Trigonal Ca6SO2I6 from first principles

This crystal was derived from Ca2SCl2 (P-3m1; itself a constructed crystal) by replacing 66.7% of the S by O in an ordered pattern, then replacing Cl by I.

r2SCAN+D3(BJ): meta-GGA DFT (our DFT code), gave the structure
HSE06+D3(BJ): hybrid DFT (our DFT code), relaxed for itself

Computing times, on virtual CPUs of a shared AMD EPYC server
Method | k-points | One run
r2SCAN+D3(BJ) (our DFT code) | 5×5×3 | 2.1 min on 1 CPU
r2SCAN+D3(BJ) (VASP) | 5×5×3 | not given
r2SCAN+D3(BJ)-ATM (our DFT code) | 5×5×3 | 68 s on 1 CPU
MGGAC (VASP) | 5×5×3 | not given
DD-RSH-CAM (VASP) | 3×3×2 | not given
HSE06+D3(BJ) (our DFT code) | 4×4×3 | 3.2 min on 4 CPUs
One run is the wall time to compute the 15-atom cell from scratch, at fixed geometry with those k-points, plus any analysis of its bands, orbitals and charges, which differs between methods. One run of DD-RSH-CAM (VASP) leaves out the run for its permittivity. Semilocal runs correct the energies, forces and stresses of HSE06+D3(BJ) (our DFT code) for a coarse k-mesh, and a single run's time leaves them out.

Spin-orbit coupling is left out of the properties listed below, though the crystal holds I. The formation energy's elemental references include the I2 molecule and the S8 molecule. HSE06+D3(BJ) (our DFT code): In tests on layered crystals, this functional made a layer's own lattice about 1% too small, and put the layers about 3% too close. The HSE06+D3(BJ) k-mesh is coarse, which can put its gap about 0.05 eV off.

Property | Method and value
Band gap (eV) | r2SCAN+D3(BJ) gives 2.62, HSE06+D3(BJ) gives 3.04
Formation energy (eV/atom) | r2SCAN+D3(BJ) gives −2.263, HSE06+D3(BJ) gives −2.269
Volume per atom (Å³) | r2SCAN+D3(BJ) gives 28.56, HSE06+D3(BJ) gives 27.15
Bulk modulus (GPa) | r2SCAN+D3(BJ) gives 25, HSE06+D3(BJ) gives 31

In r2SCAN+D3(BJ) the gap is indirect; the valence edge is mainly I p; the conduction edge is mainly Ca d. The hybrid DD-RSH-CAM in the program VASP disagrees on the band gap, giving 4.24 eV.

At 0 K, rVV10 in our DFT code finds no imaginary vibration at the zone centre, though the machine-learned potential SevenNet-l3i5+D3(BJ) finds it unstable, with imaginary vibration in a supercell of 60 atoms (down to 34i cm⁻¹).

The crystal is trigonal (P-31m). Its primitive cell in fractional coordinates:
a, b, c = 6.947, 6.947, 10.251 Å; α, β, γ = 90°, 90°, 120°
O 0 0 0
O 0.3333 0.6667 0
S 0.6667 0.3333 0
I 0.3408 0.0074 0.6734
I 0.6667 0.6592 0.6734
I 0.9926 0.3333 0.6734
I 0.9926 0.6592 0.3266
I 0.3408 0.3333 0.3266
I 0.6667 0.0074 0.3266
Ca 0.3105 0.9771 0.1336
Ca 0.6667 0.6895 0.1336
Ca 0.0229 0.3333 0.1336
Ca 0.0229 0.6895 0.8664
Ca 0.3105 0.3333 0.8664
Ca 0.6667 0.9771 0.8664